Relaxed structures from a DFT study of As on Ga's site at the As core of the 90° Shockley partial in GaAs (F-43m)

They can include metastable forms and reference structures, such as a clean host or a free molecule. Learned potentials proposed many of the starting structures, and made any amorphous part.

The defect in the dipole's cell (As289Ga287, charge -2), relaxed in r2SCAN:
576
Lattice="19.6274 -19.6999 0.0151 21.968 19.6999 -0.0305 0 0 16.0337" pbc="T T T"
Ga 22.718 -15.99 0.009
As 22.622 -13.531 0.011
Ga 17.997 -12.71 0.008
Ga 24.903 -12.665 0.008
As 10.97 -10.273 0.011
As 17.97 -10.248 0.012
As 24.88 -10.221 0.013
Ga 20.291 -9.428 0.016
Ga 27.183 -9.413 0.001
As 20.329 -6.971 0.024
As 27.209 -6.967 0.021
Ga 29.513 -6.172 0.025
Ga 8.593 -6.121 0.014
Ga 15.699 -6.145 0.01
Ga 22.649 -6.142 0.027
As 8.501 -3.662 0.016
As 15.826 -3.688 0.012
As 22.771 -3.683 0.04
As 29.561 -3.721 0.012
Ga 3.813 -2.865 0.005
Ga 18.189 -2.872 0.027
Ga 25.103 -2.866 0.046
As 18.522 -0.427 0.032
Ga 1.115 0.418 0.009
Ga 20.847 0.42 0.039
As 21.129 2.869 0.031
As 14.349 3.001 0.006
Ga 30.595 3.549 0.029
Ga 16.632 3.749 0.021
Ga 23.461 3.703 0.042
As 30.576 6.058 -0.001
As 16.705 6.182 0.015
As 23.576 6.159 0.021
Ga 32.923 6.927 -0.021
Ga 12.132 6.993 -0.013
Ga 18.998 6.991 0.012
Ga 25.91 6.963 0.021
As 12.128 9.423 -0.004
As 19.021 9.437 -0.001
As 25.945 9.428 0.002
Ga 14.438 10.185 0.004
Ga 28.272 10.25 0.002
Ga 21.318 10.266 -0.005
As 14.423 12.609 0.012
As 21.282 12.719 -0.023
As 28.246 12.717 -0.014
Ga 23.584 13.544 -0.021
Ga 31.88 -3.035 0.113
As 3.456 -0.413 0.073
As 25.293 -0.381 0.139
Ga 7.905 0.401 0.061
As 28.107 2.804 0.06
Ga 13.87 0.621 0.29
As 32.427 -0.637 0.441
Ga 11.63 0.614 1.319
As 34.679 -0.622 1.68
Ga 12.173 -6.055 1.945
As 12.235 -3.571 1.859
Ga 35.124 -3.026 1.939
As 10.958 2.936 1.907
As 16.979 -16.819 1.992
Ga 19.279 -15.984 2.006
As 19.169 -13.53 2.01
As 26.043 -13.495 1.997
Ga 14.468 -12.745 2.005
Ga 21.474 -12.707 2.014
As 14.465 -10.262 2.006
As 21.443 -10.252 2.018
As 28.303 -10.241 2.002
Ga 30.609 -9.478 2.011
Ga 9.812 -9.402 2.021
Ga 16.799 -9.433 2.018
Ga 23.746 -9.415 2.022
As 30.6 -7.053 2.022
As 16.839 -6.965 2.03
As 23.779 -6.964 2.029
As 9.825 -6.906 2.012
Ga 32.91 -6.342 2.046
Ga 19.178 -6.152 2.031
Ga 26.088 -6.144 2.029
As 5.028 -3.671 2.018
As 19.303 -3.693 2.046
As 26.193 -3.689 2.05
Ga 28.507 -2.883 2.033
Ga 14.677 -2.813 1.994
Ga 39.295 0.427 1.953
As 4.235 2.876 1.998
As 17.706 2.863 2.025
Ga 34.163 3.577 1.969
Ga 20.009 3.696 2.037
Ga 6.487 3.763 1.965
Ga 13.202 3.823 1.983
As 27.078 6.126 2.023
As 34.102 6.076 1.977
As 13.264 6.241 2.011
As 20.122 6.152 2.018
Ga 29.433 6.917 2.027
Ga 8.699 7.028 1.956
Ga 15.572 6.981 2.019
Ga 22.43 6.986 2.023
As 15.582 9.413 2.017
As 22.47 9.444 2.003
As 29.46 9.413 2.001
Ga 17.869 10.239 2.002
Ga 24.786 10.268 2.003
As 17.836 12.684 1.984
As 24.762 12.73 1.987
Ga 20.118 13.523 1.981
Ga 27.08 13.566 1.993
As 20.016 15.974 1.957
Ga 22.291 16.816 1.965
As 21.978 19.274 1.973
As 32.91 -3.94 2.092
Ga 21.644 -2.86 2.05
Ga 7.346 -2.791 2.062
As 15.193 -0.402 2.075
As 21.901 -0.406 2.079
As 28.793 -0.395 2.068
Ga 4.651 0.427 2.063
Ga 17.482 0.406 2.058
As 31.727 2.804 2.075
As 24.595 2.887 2.061
Ga 26.973 3.653 2.102
As 7.033 -0.336 2.206
Ga 31.206 0.408 2.228
Ga 24.226 0.454 2.158
As 11.746 -0.362 3.645
Ga 35.703 0.387 3.807
Ga 11.187 -2.752 3.92
As 38.1 -0.431 3.885
Ga 9.85 3.812 3.935
Ga 18.855 16.818 3.948
As 20.438 -16.821 4.009
Ga 22.728 -15.988 4.02
As 15.67 -13.55 4.005
As 22.619 -13.536 4.019
Ga 17.991 -12.721 4.013
Ga 24.909 -12.705 4.017
As 10.977 -10.269 4.019
As 17.969 -10.26 4.017
As 24.871 -10.257 4.023
Ga 13.299 -9.393 4.003
Ga 20.29 -9.437 4.022
Ga 27.167 -9.443 4.014
As 20.331 -6.98 4.029
As 27.171 -7.009 4.032
As 13.319 -6.903 3.986
Ga 29.466 -6.226 4.019
Ga 15.675 -6.113 4.031
Ga 22.648 -6.144 4.034
Ga 8.672 -6.007 4.023
As 29.511 -3.807 4.041
As 36.241 -3.766 3.979
As 22.772 -3.691 4.044
As 15.767 -3.647 4.047
As 8.698 -3.497 4.029
Ga 3.789 -2.877 4.01
Ga 18.149 -2.856 4.046
As 3.45 -0.421 4.015
Ga 1.133 0.422 3.989
As 35.407 2.838 3.96
As 14.275 2.868 3.972
As 21.131 2.871 4.045
As 7.567 3.004 3.995
Ga 16.573 3.675 4.022
Ga 37.737 3.687 3.958
As 16.679 6.128 4.019
As 9.841 6.243 3.952
As 23.584 6.174 4.03
Ga 32.933 6.934 3.994
Ga 12.132 7.028 4.012
Ga 18.978 6.957 4.021
Ga 25.921 6.986 4.024
As 19.011 9.409 4.003
As 12.127 9.453 4.012
As 25.967 9.457 4.004
Ga 14.44 10.196 4.027
Ga 21.308 10.249 4.006
Ga 28.301 10.291 4
As 14.424 12.618 4.04
As 21.275 12.704 3.987
As 28.307 12.778 3.99
Ga 16.686 13.487 3.988
Ga 23.575 13.53 3.988
As 23.464 15.985 3.972
Ga 31.801 -3.022 4.055
Ga 25.093 -2.856 4.063
As 18.468 -0.41 4.118
As 25.399 -0.411 4.097
Ga 14.043 0.394 4.065
Ga 20.799 0.422 4.096
As 28.149 2.825 4.091
Ga 30.567 3.586 4.103
Ga 23.462 3.716 4.065
As 30.594 6.082 4.052
Ga 27.764 0.367 4.196
As 31.394 -0.685 4.323
Ga 8.071 0.616 4.293
Ga 10.305 0.606 5.337
As 34.849 -0.477 5.878
Ga 39.251 0.412 5.911
As 10.932 2.931 5.916
As 16.954 -16.829 5.997
Ga 19.264 -15.998 6.011
As 19.158 -13.54 6.02
As 26.042 -13.494 6.034
Ga 14.493 -12.716 6.009
Ga 21.466 -12.716 6.024
As 21.434 -10.26 6.029
As 14.477 -10.244 6.003
As 28.309 -10.244 6.014
Ga 30.609 -9.455 6.028
Ga 9.813 -9.4 6.023
Ga 16.809 -9.429 6.019
Ga 23.737 -9.423 6.025
As 16.849 -6.969 6.02
As 23.768 -6.974 6.039
As 30.6 -7.028 6.028
As 9.825 -6.906 6.026
Ga 32.901 -6.272 6.048
Ga 19.184 -6.155 6.031
Ga 26.075 -6.151 6.039
Ga 12.171 -6.057 6.011
As 5.004 -3.702 6.006
As 19.309 -3.701 6.035
As 12.223 -3.569 6.013
Ga 21.647 -2.865 6.047
Ga 35.089 -2.936 5.968
Ga 7.308 -2.812 6.012
Ga 28.462 -2.818 6.028
As 4.231 2.881 6.012
As 17.682 2.859 6.038
Ga 13.224 3.718 5.984
Ga 19.999 3.685 6.043
Ga 34.199 3.655 6.001
Ga 6.493 3.766 6.024
As 20.117 6.145 6.029
As 34.143 6.129 5.993
As 13.251 6.166 6
As 27.069 6.162 6.034
Ga 8.706 7.019 5.974
Ga 15.554 6.951 6.021
Ga 22.429 6.979 6.033
Ga 29.418 6.961 6.033
As 15.579 9.388 6.023
As 22.467 9.436 6.013
As 29.454 9.442 6.012
Ga 17.869 10.222 6.004
Ga 24.783 10.255 6.009
As 17.842 12.666 5.983
As 24.753 12.714 5.992
Ga 20.118 13.529 5.985
Ga 27.069 13.542 5.989
As 20.017 15.986 5.959
Ga 22.295 16.826 5.972
As 21.984 19.286 5.957
As 32.875 -3.851 6.067
As 26.179 -3.709 6.061
Ga 14.633 -2.785 6.075
As 28.97 -0.455 6.127
As 6.754 -0.401 6.096
As 21.949 -0.417 6.062
Ga 4.476 0.418 6.051
Ga 17.296 0.415 6.117
Ga 24.27 0.426 6.082
As 31.881 2.769 6.088
As 24.612 2.877 6.056
Ga 26.981 3.698 6.069
As 14.906 -0.333 6.223
Ga 32.539 0.354 6.159
As 10.197 -0.385 7.645
Ga 10.812 -2.774 7.918
Ga 35.936 0.378 7.86
Ga 9.865 3.78 7.936
As 20.429 -16.824 8.017
Ga 22.718 -15.992 8.025
As 15.673 -13.536 8.017
As 22.621 -13.534 8.028
Ga 17.993 -12.713 8.025
Ga 24.902 -12.669 8.025
As 10.974 -10.266 8.029
As 17.965 -10.252 8.029
As 24.877 -10.227 8.03
Ga 13.306 -9.425 8.012
Ga 20.285 -9.434 8.033
Ga 27.18 -9.419 8.019
As 20.318 -6.978 8.042
As 27.202 -6.978 8.037
As 13.35 -6.949 7.994
Ga 29.507 -6.186 8.037
Ga 8.595 -6.118 8.031
Ga 15.7 -6.143 8.029
Ga 22.635 -6.15 8.044
As 36.248 -3.797 7.95
As 8.503 -3.66 8.033
As 15.827 -3.687 8.03
As 29.545 -3.747 8.023
Ga 3.815 -2.866 8.021
Ga 18.189 -2.872 8.047
As 38.239 -0.44 7.953
Ga 1.12 0.417 8.024
Ga 27.643 0.356 7.958
As 35.436 2.816 7.984
As 7.623 2.884 8.004
As 21.135 2.866 8.049
As 14.348 3.001 8.024
Ga 16.631 3.748 8.039
Ga 37.741 3.703 7.982
As 30.587 6.072 8.02
As 9.835 6.215 7.973
As 16.706 6.181 8.032
As 23.58 6.157 8.039
Ga 32.921 6.937 7.997
Ga 12.133 6.992 8
Ga 18.999 6.99 8.03
Ga 25.911 6.974 8.041
As 12.128 9.421 8.003
As 19.023 9.436 8.016
As 25.945 9.437 8.021
Ga 14.434 10.194 8.021
Ga 21.319 10.266 8.013
Ga 28.273 10.255 8.02
As 14.416 12.622 8.028
As 21.284 12.719 7.993
As 28.247 12.721 8.003
Ga 16.691 13.465 7.98
Ga 23.586 13.541 7.997
As 23.482 15.997 7.979
Ga 18.862 16.797 7.965
As 22.748 -3.698 8.058
Ga 31.853 -3.031 8.122
Ga 25.065 -2.861 8.054
As 3.459 -0.414 8.089
As 18.524 -0.428 8.054
As 25.307 -0.417 8.103
Ga 7.907 0.402 8.077
Ga 20.851 0.415 8.064
As 28.122 2.816 8.051
Ga 30.537 3.566 8.052
Ga 23.471 3.696 8.058
Ga 13.873 0.62 8.31
As 32.368 -0.636 8.481
Ga 11.632 0.614 9.337
As 34.657 -0.612 9.685
As 12.236 -3.569 9.877
As 10.958 2.937 9.924
As 16.98 -16.819 10.005
Ga 19.28 -15.984 10.022
As 19.168 -13.531 10.027
As 26.042 -13.497 10.014
Ga 14.46 -12.753 10.022
Ga 21.473 -12.708 10.031
As 14.462 -10.268 10.023
As 21.441 -10.254 10.034
As 28.302 -10.243 10.02
Ga 30.614 -9.494 10.023
Ga 9.813 -9.398 10.038
Ga 16.796 -9.436 10.036
Ga 23.743 -9.418 10.038
As 30.606 -7.074 10.026
As 16.837 -6.967 10.048
As 23.775 -6.969 10.044
As 9.826 -6.903 10.03
Ga 19.176 -6.153 10.05
Ga 12.175 -6.053 9.963
Ga 26.083 -6.145 10.04
As 5.029 -3.671 10.035
Ga 35.118 -3.013 9.951
Ga 28.5 -2.896 10.037
Ga 14.679 -2.811 10.013
As 28.712 -0.439 9.995
Ga 39.304 0.429 9.959
As 4.235 2.876 10.015
As 17.708 2.862 10.042
Ga 34.133 3.555 9.982
Ga 6.487 3.762 9.982
Ga 13.202 3.824 10
As 20.124 6.15 10.035
As 27.079 6.141 10.045
As 34.092 6.063 9.992
As 13.263 6.243 10.027
Ga 29.433 6.925 10.038
Ga 8.699 7.027 9.974
Ga 15.571 6.982 10.033
Ga 22.434 6.984 10.038
As 15.581 9.414 10.03
As 22.471 9.443 10.021
As 29.461 9.42 10.02
Ga 17.869 10.239 10.018
Ga 24.788 10.266 10.024
As 17.836 12.683 9.997
As 24.763 12.728 10.007
Ga 20.119 13.522 9.997
Ga 27.081 13.566 10.011
As 20.018 15.973 9.972
Ga 22.293 16.814 9.98
As 21.984 19.273 9.987
Ga 32.907 -6.334 10.068
As 32.899 -3.924 10.106
As 19.302 -3.695 10.067
As 26.182 -3.696 10.051
Ga 21.642 -2.858 10.068
Ga 7.346 -2.79 10.079
As 15.198 -0.401 10.097
As 21.921 -0.408 10.101
Ga 4.653 0.427 10.08
Ga 17.488 0.405 10.08
Ga 24.267 0.43 10.119
As 31.69 2.756 10.083
As 24.62 2.875 10.066
Ga 20.011 3.693 10.052
Ga 27.002 3.669 10.062
As 7.035 -0.335 10.223
Ga 31.023 0.362 10.221
As 11.745 -0.362 11.663
Ga 35.726 0.393 11.8
Ga 11.186 -2.752 11.937
As 38.115 -0.43 11.891
As 20.439 -16.821 12.025
Ga 22.728 -15.988 12.037
As 15.67 -13.549 12.021
As 22.619 -13.536 12.035
Ga 17.993 -12.719 12.029
Ga 24.908 -12.707 12.034
As 10.977 -10.271 12.035
As 17.971 -10.259 12.035
As 24.869 -10.259 12.039
Ga 13.298 -9.394 12.019
Ga 20.292 -9.435 12.039
Ga 27.162 -9.448 12.032
As 20.336 -6.978 12.047
As 27.165 -7.014 12.047
As 13.319 -6.904 12.003
Ga 29.475 -6.293 12.031
Ga 15.675 -6.113 12.049
Ga 8.671 -6.007 12.04
As 29.496 -3.885 12.018
As 36.242 -3.765 11.985
As 8.698 -3.497 12.047
Ga 3.79 -2.877 12.027
As 3.451 -0.421 12.031
Ga 1.135 0.423 12.003
As 35.408 2.839 11.967
As 14.274 2.87 11.989
As 7.567 3.004 12.013
Ga 16.573 3.676 12.037
Ga 37.74 3.689 11.971
Ga 9.849 3.811 11.953
As 16.679 6.128 12.034
As 9.841 6.242 11.97
As 23.587 6.168 12.045
Ga 32.932 6.931 12.007
Ga 12.133 7.026 12.03
Ga 18.977 6.958 12.035
Ga 25.925 6.977 12.045
As 19.011 9.409 12.019
As 12.127 9.45 12.031
As 25.968 9.45 12.029
Ga 14.441 10.193 12.041
Ga 21.308 10.248 12.022
Ga 28.3 10.291 12.018
As 21.275 12.703 12.003
As 28.306 12.778 12.009
Ga 16.689 13.487 12.001
Ga 23.575 13.53 12.005
As 23.464 15.985 11.989
Ga 18.858 16.817 11.961
Ga 22.653 -6.14 12.05
As 22.783 -3.687 12.061
As 15.769 -3.647 12.066
Ga 31.761 -3.1 12.091
Ga 18.152 -2.855 12.065
Ga 25.107 -2.853 12.068
As 18.483 -0.41 12.14
As 25.433 -0.409 12.107
Ga 27.81 0.339 12.103
Ga 14.042 0.395 12.082
Ga 20.82 0.419 12.112
As 28.149 2.809 12.078
As 21.136 2.87 12.059
Ga 30.562 3.581 12.102
Ga 23.469 3.709 12.054
As 30.594 6.077 12.063
As 14.428 12.615 12.053
Ga 8.07 0.615 12.311
As 31.378 -0.712 12.404
Ga 10.304 0.605 13.356
As 29.334 -0.486 13.859
As 34.891 -0.478 13.875
Ga 39.255 0.416 13.924
As 10.933 2.929 13.933
As 16.957 -16.826 14.011
Ga 19.267 -15.994 14.026
As 19.162 -13.535 14.036
Ga 14.497 -12.715 14.026
Ga 21.471 -12.71 14.041
As 21.443 -10.25 14.045
As 14.479 -10.243 14.02
As 28.31 -10.244 14.032
Ga 9.812 -9.405 14.038
Ga 16.811 -9.428 14.037
Ga 23.747 -9.409 14.042
As 16.853 -6.967 14.037
As 9.823 -6.91 14.042
Ga 19.189 -6.153 14.048
Ga 12.169 -6.059 14.027
As 5.003 -3.702 14.024
As 12.221 -3.57 14.03
Ga 35.098 -2.942 13.979
Ga 7.306 -2.812 14.029
Ga 28.559 -2.836 13.993
As 4.231 2.882 14.03
Ga 13.223 3.719 14.002
Ga 26.967 3.653 14.048
Ga 34.213 3.655 14.014
Ga 6.493 3.765 14.041
As 20.115 6.146 14.044
As 34.145 6.128 14.007
As 13.251 6.167 14.019
Ga 15.554 6.949 14.036
Ga 8.706 7.018 13.991
Ga 22.427 6.976 14.044
Ga 29.418 6.952 14.042
As 15.58 9.384 14.037
As 22.466 9.434 14.029
As 29.452 9.435 14.028
Ga 17.868 10.221 14.02
Ga 24.782 10.255 14.027
As 17.842 12.666 13.998
As 24.752 12.714 14.011
Ga 20.118 13.528 14.001
Ga 27.068 13.542 14.006
As 20.017 15.986 13.973
Ga 22.294 16.826 13.988
As 21.985 19.287 13.971
As 26.042 -13.494 14.051
Ga 30.612 -9.462 14.052
As 23.789 -6.953 14.054
As 30.607 -7.036 14.056
Ga 32.912 -6.29 14.067
Ga 26.101 -6.119 14.057
As 32.886 -3.867 14.09
As 19.318 -3.698 14.053
As 26.231 -3.658 14.07
Ga 21.659 -2.865 14.062
Ga 14.631 -2.785 14.091
As 6.752 -0.401 14.113
As 21.977 -0.417 14.088
Ga 4.474 0.418 14.069
Ga 17.296 0.416 14.129
Ga 24.303 0.438 14.082
As 31.896 2.755 14.085
As 17.682 2.86 14.053
As 24.599 2.883 14.069
Ga 20 3.687 14.054
As 27.076 6.129 14.059
As 14.906 -0.333 14.239
Ga 32.606 0.352 14.199
As 10.195 -0.386 15.662
Ga 10.81 -2.776 15.935
Ga 35.944 0.372 15.886
As 20.429 -16.823 16.035
As 15.677 -13.535 16.034
Ga 13.305 -9.428 16.028
As 13.349 -6.951 16.01
As 36.252 -3.798 15.966
As 38.248 -0.438 15.968
As 27.72 0.303 15.993
As 35.443 2.814 15.999
As 7.623 2.884 16.021
Ga 37.747 3.703 15.999
Ga 9.865 3.78 15.953
As 9.835 6.214 15.99
Ga 16.694 13.462 15.997
As 23.479 15.999 15.996
Ga 18.865 16.797 15.981
